Relaxed structures: Pm-3m LaSn3(110) on Pnma Cr3C2(100)

3 cells of LaSn3(110) on 3 of Cr3C2(100), with [1-11] along [010]; the film is strained by +1.1% and −2.8% in the plane and +1.2% along its normal. The learned potential PET-MAD placed the film on the substrate, for up to three pairs of terminations. DFT then relaxed up to 6 Å on each side of the interface, with the rest of the substrate held and the rest of the film rigid, and the same atoms of each slab alone.

The interface (48 C, 72 Cr, 12 La and 36 Sn atoms), relaxed in r2SCAN+rVV10:
168
Lattice="8.3694 0 0 0 11.3831 0 0 0 38.4" pbc="T T F"
Cr 2.091 6.451 7.393
Cr 4.881 6.451 7.393
Cr 7.67 6.451 7.393
C 0.695 7.834 7.541
C 3.485 7.834 7.541
C 6.274 7.834 7.541
Cr 0.696 3.284 7.836
Cr 3.485 3.284 7.836
Cr 6.275 3.284 7.836
C 0.697 5.188 8.016
C 3.486 5.188 8.016
C 6.276 5.188 8.016
C 2.081 10.785 8.151
C 4.871 10.785 8.151
C 7.661 10.785 8.151
Cr 2.09 8.855 8.391
Cr 4.88 8.855 8.391
Cr 7.67 8.855 8.391
Cr 0.695 0.71 8.559
Cr 3.485 0.71 8.559
Cr 6.274 0.71 8.559
C 2.09 2.311 8.657
C 4.88 2.311 8.657
C 7.669 2.311 8.657
Cr 2.092 4.669 9.324
Cr 4.882 4.669 9.324
Cr 7.672 4.669 9.324
Cr 0.697 6.855 9.413
Cr 3.487 6.855 9.413
Cr 6.277 6.855 9.413
C 0.697 9.119 9.977
C 3.487 9.119 9.977
C 6.277 9.119 9.977
Cr 2.093 10.647 10.097
Cr 4.883 10.647 10.097
Cr 7.673 10.647 10.097
Cr 0.698 2.6 10.298
Cr 3.488 2.6 10.298
Cr 6.278 2.6 10.298
C 0.699 0.616 10.592
C 3.489 0.616 10.592
C 6.279 0.616 10.592
C 2.092 6.256 10.795
C 4.882 6.256 10.795
C 7.672 6.256 10.795
Cr 2.092 8.274 11.094
Cr 4.882 8.274 11.094
Cr 7.672 8.274 11.094
Cr 0.697 4.915 11.384
Cr 3.486 4.915 11.384
Cr 6.276 4.915 11.384
C 2.093 3.363 11.498
C 4.883 3.363 11.498
C 7.672 3.363 11.498
Cr 2.092 1.133 11.984
Cr 4.882 1.133 11.984
Cr 7.672 1.133 11.984
Cr 0.697 10.277 12.152
Cr 3.487 10.277 12.152
Cr 6.277 10.277 12.152
C 0.691 7.998 12.666
C 3.491 8 12.655
C 6.278 8.002 12.663
Cr 2.095 6.458 12.813
Cr 4.886 6.456 12.82
Cr 7.662 6.457 12.817
Cr 0.699 3.112 13.07
Cr 3.479 3.112 13.057
Cr 6.279 3.111 13.059
C 0.695 5.122 13.393
C 3.493 5.124 13.399
C 6.276 5.116 13.413
C 2.089 10.831 13.46
C 4.887 10.834 13.467
C 7.669 10.829 13.473
Cr 2.096 8.818 13.761
Cr 4.885 8.819 13.797
Cr 7.667 8.824 13.802
Cr 0.689 0.777 14.029
Cr 3.487 0.765 14.015
Cr 6.288 0.78 14.022
C 2.084 2.273 14.185
C 4.875 2.311 14.192
C 7.673 2.32 14.211
Cr 2.094 4.592 14.747
Cr 4.874 4.555 14.779
Cr 7.69 4.572 14.767
Cr 0.673 6.764 14.847
Cr 3.504 6.762 14.874
Cr 6.283 6.757 14.886
C 0.679 9.017 15.426
C 3.495 8.984 15.408
C 6.279 8.968 15.468
Cr 2.118 10.57 15.501
Cr 4.89 10.586 15.538
Cr 7.678 10.596 15.548
Cr 3.45 2.625 15.686
Cr 6.241 2.609 15.745
Cr 0.709 2.602 15.771
C 3.456 0.596 16.034
C 0.686 0.618 16.063
C 6.29 0.61 16.061
C 4.893 6.144 16.087
C 2.098 6.165 16.087
C 7.669 6.19 16.133
Cr 2.077 8.151 16.4
Cr 4.867 8.166 16.543
Cr 7.687 8.181 16.509
C 2.089 3.586 16.724
C 7.654 3.394 16.847
Cr 0.727 5.041 16.839
C 4.845 3.431 16.902
Cr 3.518 4.989 16.942
Cr 6.302 4.968 16.895
Cr 4.834 1.296 17.224
Cr 3.533 10.186 17.326
Cr 6.283 10.233 17.332
Cr 0.78 10.306 17.335
Cr 2.083 1.005 17.403
Cr 7.658 1.261 17.353
Sn 3.389 2.841 18.889
Sn 2.721 7.965 18.879
Sn 7.914 3.994 19.062
Sn 5.318 6.128 19.066
Sn 7.902 9.316 19.324
Sn 5.805 0.555 19.442
Sn 2.432 10.931 19.682
La 2.426 5.269 20.797
La 0.124 1.382 20.937
Sn 5.544 3.464 20.946
Sn 7.855 6.851 20.881
La 5.094 8.982 20.898
Sn 8.066 9.868 22.525
Sn 5.49 0.458 22.557
Sn 2.721 2.388 22.563
Sn 5.261 6.191 22.623
Sn 2.493 8.011 22.671
Sn 8.302 4.131 22.761
Sn 8.141 1.395 24.256
La 5.352 3.293 24.256
Sn 2.562 5.19 24.256
La 8.141 7.087 24.256
Sn 5.352 8.984 24.256
La 2.562 10.881 24.256
Sn 5.352 0.447 25.967
Sn 2.562 2.344 25.967
Sn 8.141 4.241 25.967
Sn 5.352 6.138 25.967
Sn 2.562 8.035 25.967
Sn 8.141 9.933 25.967
La 8.139 1.393 27.551
Sn 5.352 3.289 27.556
La 2.56 5.188 27.551
Sn 8.142 7.083 27.556
La 5.35 8.982 27.551
Sn 2.563 10.878 27.556
Sn 5.5 0.32 29.515
Sn 2.423 2.462 29.505
Sn 8.29 4.115 29.515
Sn 5.212 6.256 29.505
Sn 2.71 7.909 29.515
Sn 8.002 10.05 29.505
La 5.352 3.29 30.735
La 8.142 7.084 30.735
La 2.562 10.878 30.735
Sn 8.129 1.382 31.116
Sn 2.55 5.176 31.116
Sn 5.34 8.971 31.116

The strained slab of Pm-3m LaSn3(110) alone (12 La and 36 Sn atoms), relaxed in r2SCAN+rVV10:
48
Lattice="8.3694 0 0 0 11.3831 0 0 0 25.6" pbc="T T F"
Sn 5.087 0.557 6.937
Sn 2.729 2.188 6.938
Sn 7.877 4.352 6.938
Sn 5.52 5.982 6.938
Sn 2.298 8.145 6.938
Sn 8.309 9.777 6.937
Sn 5.303 3.269 8.354
Sn 8.093 7.064 8.355
Sn 2.513 10.858 8.355
La 8.093 1.372 8.522
La 2.514 5.166 8.522
La 5.304 8.961 8.522
Sn 5.356 0.4 10.183
Sn 2.459 2.343 10.179
Sn 8.146 4.194 10.183
Sn 5.25 6.138 10.179
Sn 2.566 7.989 10.183
Sn 8.039 9.932 10.179
Sn 8.089 1.372 11.822
La 5.299 3.269 11.822
Sn 2.51 5.167 11.822
La 8.089 7.064 11.822
Sn 5.299 8.961 11.822
La 2.51 10.858 11.822
Sn 5.299 0.424 13.533
Sn 2.51 2.321 13.533
Sn 8.089 4.218 13.533
Sn 5.299 6.115 13.533
Sn 2.51 8.012 13.533
Sn 8.089 9.91 13.533
La 8.087 1.37 15.118
Sn 5.3 3.266 15.123
La 2.508 5.165 15.118
Sn 8.09 7.06 15.123
La 5.298 8.959 15.118
Sn 2.51 10.855 15.123
Sn 5.448 0.297 17.082
Sn 2.37 2.439 17.071
Sn 8.237 4.092 17.082
Sn 5.16 6.233 17.071
Sn 2.658 7.886 17.082
Sn 7.95 10.027 17.071
La 5.3 3.267 18.302
La 8.09 7.061 18.302
La 2.51 10.855 18.302
Sn 8.077 1.359 18.683
Sn 2.498 5.154 18.683
Sn 5.287 8.948 18.683

The interface (48 C, 72 Cr, 12 La and 36 Sn atoms), relaxed in r2SCAN+rVV10:
168
Lattice="8.3694 0 0 0 11.3831 0 0 0 38.4" pbc="T T F"
Cr 0.694 9.873 7.356
Cr 3.483 9.873 7.356
Cr 6.273 9.873 7.356
Cr 2.094 6.499 7.813
Cr 4.884 6.499 7.813
Cr 7.673 6.499 7.813
C 0.697 7.989 7.77
C 3.487 7.989 7.77
C 6.277 7.989 7.77
Cr 0.696 3.292 8.307
Cr 3.486 3.292 8.307
Cr 6.276 3.292 8.307
C 0.698 5.241 8.433
C 3.488 5.241 8.433
C 6.278 5.241 8.433
C 2.089 10.775 8.363
C 4.879 10.775 8.363
C 7.669 10.775 8.363
Cr 2.092 8.77 8.943
Cr 4.882 8.77 8.943
Cr 7.672 8.77 8.943
Cr 0.695 0.731 8.991
Cr 3.485 0.731 8.991
Cr 6.274 0.731 8.991
C 2.091 2.25 9.09
C 4.881 2.25 9.09
C 7.671 2.25 9.09
Cr 2.093 4.682 9.73
Cr 4.883 4.682 9.73
Cr 7.673 4.682 9.73
Cr 0.697 6.822 9.853
Cr 3.486 6.822 9.853
Cr 6.276 6.822 9.853
C 0.698 9.145 10.457
C 3.487 9.145 10.457
C 6.277 9.145 10.457
Cr 2.093 10.664 10.521
Cr 4.882 10.664 10.521
Cr 7.672 10.664 10.521
Cr 0.699 2.607 10.745
Cr 3.488 2.607 10.745
Cr 6.278 2.607 10.745
C 0.699 0.623 11.022
C 3.489 0.623 11.022
C 6.278 0.623 11.022
C 2.092 6.254 11.235
C 4.882 6.254 11.235
C 7.672 6.254 11.235
Cr 2.093 8.271 11.55
Cr 4.883 8.271 11.55
Cr 7.672 8.271 11.55
Cr 0.696 4.924 11.806
Cr 3.486 4.924 11.806
Cr 6.276 4.924 11.806
C 2.093 3.371 11.932
C 4.883 3.371 11.932
C 7.672 3.371 11.932
Cr 2.092 1.106 12.448
Cr 4.882 1.106 12.448
Cr 7.672 1.106 12.448
Cr 0.697 10.277 12.578
Cr 3.487 10.277 12.578
Cr 6.277 10.277 12.578
C 0.7 7.981 13.113
C 3.49 7.982 13.116
C 6.276 7.981 13.127
Cr 2.091 6.441 13.229
Cr 4.875 6.439 13.23
Cr 7.677 6.439 13.229
Cr 0.699 3.085 13.463
Cr 3.484 3.084 13.455
Cr 6.273 3.085 13.468
C 0.702 5.107 13.815
C 3.479 5.107 13.812
C 6.273 5.106 13.803
C 2.094 10.8 13.984
C 4.887 10.795 13.988
C 7.671 10.8 13.976
Cr 2.095 8.815 14.221
Cr 4.877 8.809 14.225
Cr 7.682 8.813 14.217
Cr 0.694 0.735 14.499
Cr 3.49 0.726 14.521
Cr 6.282 0.732 14.52
C 2.093 2.264 14.601
C 4.883 2.286 14.621
C 7.668 2.298 14.624
Cr 4.867 4.536 15.143
Cr 7.663 4.542 15.141
Cr 2.092 4.561 15.183
Cr 6.276 6.795 15.222
Cr 0.702 6.788 15.256
Cr 3.474 6.763 15.256
C 0.722 9.014 15.826
C 3.492 9.009 15.888
C 6.299 9.011 15.922
Cr 0.695 2.627 16.142
Cr 3.489 2.634 16.104
Cr 6.274 2.624 16.145
Cr 2.098 10.61 16.064
Cr 4.886 10.603 16.061
Cr 7.668 10.598 16.053
C 4.865 6.122 16.428
C 7.667 6.149 16.419
C 0.684 0.634 16.486
C 2.08 6.156 16.496
C 3.501 0.594 16.584
C 6.282 0.6 16.552
Cr 4.899 8.066 16.843
Cr 2.096 8.113 16.86
Cr 7.735 8.12 16.859
C 2.083 3.501 17.181
Cr 0.657 5.017 17.245
Cr 6.259 4.961 17.151
Cr 3.479 4.99 17.3
C 4.897 3.441 17.366
C 7.67 3.409 17.36
Cr 2.062 1.324 17.718
Cr 7.718 1.346 17.739
Cr 4.871 1.404 17.716
Sn 0.689 10.056 18.542
Sn 6.381 7.002 18.982
Sn 3.57 8.098 19.183
Sn 6.202 0.136 19.532
Sn 3.53 2.617 19.621
Sn 1.319 4.458 19.698
La 6.548 3.669 19.786
Sn 0.66 1.501 20.177
Sn 3.808 5.544 20.79
La 0.72 7.455 20.804
La 3.262 10.983 20.887
Sn 6.098 9.075 21.033
Sn 6.085 0.812 22.57
Sn 3.561 2.565 22.616
Sn 6.306 6.207 22.648
Sn 0.501 10.192 22.555
Sn 0.431 4.516 22.656
Sn 3.28 8.313 22.742
La 0.574 1.62 24.243
Sn 6.153 3.517 24.243
La 3.363 5.415 24.243
Sn 0.574 7.312 24.243
La 6.153 9.209 24.243
Sn 3.363 11.106 24.243
Sn 6.153 0.672 25.954
Sn 3.363 2.569 25.954
Sn 0.574 4.466 25.954
Sn 6.153 6.363 25.954
Sn 3.363 8.26 25.954
Sn 0.574 10.158 25.954
Sn 0.574 1.617 27.543
La 6.151 3.515 27.539
Sn 3.364 5.411 27.543
La 0.572 7.31 27.539
Sn 6.154 9.205 27.543
La 3.362 11.104 27.539
Sn 6.014 0.789 29.492
Sn 3.512 2.442 29.502
Sn 0.435 4.584 29.492
Sn 6.301 6.237 29.502
Sn 3.224 8.378 29.492
Sn 0.722 10.031 29.502
La 0.574 1.617 30.723
La 3.364 5.412 30.723
La 6.154 9.206 30.723
Sn 6.141 3.504 31.103
Sn 0.562 7.299 31.103
Sn 3.351 11.093 31.103

The interface (48 C, 72 Cr, 12 La and 36 Sn atoms), relaxed in r2SCAN+rVV10:
168
Lattice="8.3694 0 0 0 11.3831 0 0 0 38.4" pbc="T T F"
Cr 2.091 6.451 7.1
Cr 4.881 6.451 7.1
Cr 7.67 6.451 7.1
C 0.695 7.834 7.249
C 3.485 7.834 7.249
C 6.274 7.834 7.249
Cr 0.696 3.284 7.543
Cr 3.485 3.284 7.543
Cr 6.275 3.284 7.543
C 0.697 5.188 7.723
C 3.486 5.188 7.723
C 6.276 5.188 7.723
C 2.081 10.785 7.858
C 4.871 10.785 7.858
C 7.661 10.785 7.858
Cr 2.09 8.855 8.099
Cr 4.88 8.855 8.099
Cr 7.67 8.855 8.099
Cr 0.695 0.71 8.267
Cr 3.485 0.71 8.267
Cr 6.274 0.71 8.267
C 2.09 2.311 8.364
C 4.88 2.311 8.364
C 7.669 2.311 8.364
Cr 2.092 4.669 9.031
Cr 4.882 4.669 9.031
Cr 7.672 4.669 9.031
Cr 0.697 6.855 9.121
Cr 3.487 6.855 9.121
Cr 6.277 6.855 9.121
C 0.697 9.119 9.684
C 3.487 9.119 9.684
C 6.277 9.119 9.684
Cr 2.093 10.647 9.805
Cr 4.883 10.647 9.805
Cr 7.673 10.647 9.805
Cr 0.698 2.6 10.005
Cr 3.488 2.6 10.005
Cr 6.278 2.6 10.005
C 0.699 0.616 10.299
C 3.489 0.616 10.299
C 6.279 0.616 10.299
C 2.092 6.256 10.502
C 4.882 6.256 10.502
C 7.672 6.256 10.502
Cr 2.092 8.274 10.802
Cr 4.882 8.274 10.802
Cr 7.672 8.274 10.802
Cr 0.697 4.915 11.091
Cr 3.486 4.915 11.091
Cr 6.276 4.915 11.091
C 2.093 3.363 11.206
C 4.883 3.363 11.206
C 7.672 3.363 11.206
Cr 2.092 1.133 11.691
Cr 4.882 1.133 11.691
Cr 7.672 1.133 11.691
Cr 0.697 10.277 11.86
Cr 3.487 10.277 11.86
Cr 6.277 10.277 11.86
C 0.696 7.996 12.379
C 3.487 8.005 12.368
C 6.274 8.006 12.368
Cr 2.095 6.459 12.533
Cr 4.887 6.462 12.538
Cr 7.662 6.463 12.533
Cr 0.697 3.105 12.759
Cr 3.49 3.119 12.768
Cr 6.279 3.113 12.767
C 0.696 5.126 13.101
C 3.494 5.122 13.112
C 6.272 5.129 13.106
C 2.086 10.826 13.174
C 4.884 10.828 13.162
C 7.676 10.825 13.187
Cr 2.098 8.821 13.497
Cr 4.881 8.816 13.504
Cr 7.668 8.817 13.503
Cr 0.697 0.774 13.724
Cr 3.487 0.764 13.712
Cr 6.281 0.772 13.713
C 2.085 2.301 13.887
C 4.885 2.28 13.877
C 7.673 2.325 13.917
Cr 7.666 4.567 14.423
Cr 2.097 4.559 14.461
Cr 4.891 4.595 14.497
Cr 3.534 6.709 14.62
Cr 0.671 6.75 14.597
Cr 6.237 6.718 14.658
C 3.462 8.996 15.105
C 0.675 8.967 15.158
C 6.294 9.003 15.152
Cr 4.898 10.618 15.216
Cr 2.093 10.597 15.251
Cr 7.665 10.583 15.277
Cr 0.677 2.628 15.432
Cr 3.485 2.607 15.374
Cr 6.309 2.613 15.416
C 3.488 0.623 15.741
C 6.271 0.627 15.743
C 0.708 0.62 15.76
C 2.095 6.126 15.782
C 7.663 6.103 15.845
C 4.889 6.239 16.068
Cr 2.088 8.133 16.158
Cr 4.861 8.238 16.167
Cr 7.644 8.155 16.244
C 4.881 3.416 16.475
C 2.092 3.396 16.572
Cr 0.716 4.936 16.559
Cr 3.461 4.917 16.603
Cr 6.321 4.9 16.608
C 7.666 3.326 16.751
Cr 4.868 1.237 17.024
Cr 2.12 1.335 17.005
Cr 7.661 1.291 16.987
Cr 3.533 10.248 16.975
Cr 0.717 10.203 17.051
Cr 6.213 10.283 17.091
Sn 4.41 3.382 18.789
Sn 2.051 5.846 18.768
Sn 2.352 8.714 18.782
La 5.185 6.779 18.938
Sn 0.733 0.537 19.045
Sn 7.725 8.794 18.973
Sn 6.292 0.956 19.264
La 8.179 3.636 19.337
La 3.546 0.048 20.093
Sn 0.162 6.611 21.204
Sn 6.223 9.934 21.386
Sn 5.95 4.754 21.511
Sn 3.512 8.431 21.563
Sn 0.716 1.003 21.84
Sn 3.139 2.844 21.757
Sn 0.41 3.89 22.99
La 6.156 1.783 23.216
Sn 6.18 7.397 23.163
La 3.268 5.665 23.342
La 0.576 9.367 23.296
Sn 3.42 11.254 23.297
Sn 0.486 0.853 24.973
Sn 3.276 2.751 24.973
Sn 6.066 4.648 24.973
Sn 0.486 6.545 24.973
Sn 3.276 8.442 24.973
Sn 6.066 10.339 24.973
Sn 6.067 1.808 26.639
La 0.51 3.721 26.591
Sn 3.277 5.602 26.639
La 6.09 7.515 26.591
Sn 0.487 9.396 26.639
La 3.3 11.31 26.591
Sn 0.407 0.833 28.207
Sn 5.987 4.628 28.207
Sn 3.197 8.422 28.207
Sn 3.063 2.608 28.467
Sn 0.273 6.402 28.467
Sn 5.852 10.197 28.467
La 6.037 1.81 29.905
La 3.248 5.604 29.905
La 0.458 9.399 29.905
Sn 0.44 3.619 30.38
Sn 6.02 7.413 30.38
Sn 3.23 11.207 30.38
Sn 3.117 2.643 31.449
Sn 0.327 6.438 31.449
Sn 5.907 10.232 31.449

The strained slab of Pm-3m LaSn3(110) alone (12 La and 36 Sn atoms), relaxed in r2SCAN+rVV10:
48
Lattice="8.3694 0 0 0 11.3831 0 0 0 26.88" pbc="T T F"
Sn 0.181 0.674 6.976
Sn 5.761 4.469 6.974
Sn 2.971 8.262 6.975
Sn 5.905 1.646 7.904
Sn 3.117 5.438 7.904
Sn 0.328 9.232 7.905
La 0.337 3.696 8.482
La 5.916 7.489 8.482
La 3.127 11.284 8.482
Sn 0.236 0.751 9.991
Sn 5.815 4.544 9.989
Sn 3.025 8.339 9.989
Sn 3.087 2.71 10.214
Sn 0.297 6.504 10.214
Sn 5.877 10.299 10.214
Sn 0.386 3.682 11.724
Sn 5.966 7.476 11.724
Sn 3.176 11.271 11.724
La 5.991 1.815 11.794
La 3.201 5.609 11.793
La 0.411 9.404 11.794
Sn 0.373 0.84 13.454
Sn 3.163 2.737 13.454
Sn 5.953 4.634 13.454
Sn 0.373 6.531 13.454
Sn 3.163 8.428 13.454
Sn 5.953 10.325 13.454
Sn 5.954 1.794 15.12
La 0.397 3.707 15.072
Sn 3.165 5.588 15.12
La 5.977 7.501 15.072
Sn 0.375 9.383 15.12
La 3.187 11.296 15.072
Sn 0.295 0.82 16.689
Sn 5.874 4.614 16.689
Sn 3.084 8.408 16.689
Sn 2.95 2.594 16.948
Sn 0.16 6.388 16.948
Sn 5.74 10.183 16.948
La 5.925 1.796 18.386
La 3.135 5.59 18.386
La 0.345 9.385 18.386
Sn 0.328 3.605 18.861
Sn 5.907 7.399 18.861
Sn 3.117 11.194 18.861
Sn 3.004 2.629 19.93
Sn 0.215 6.424 19.93
Sn 5.794 10.218 19.93
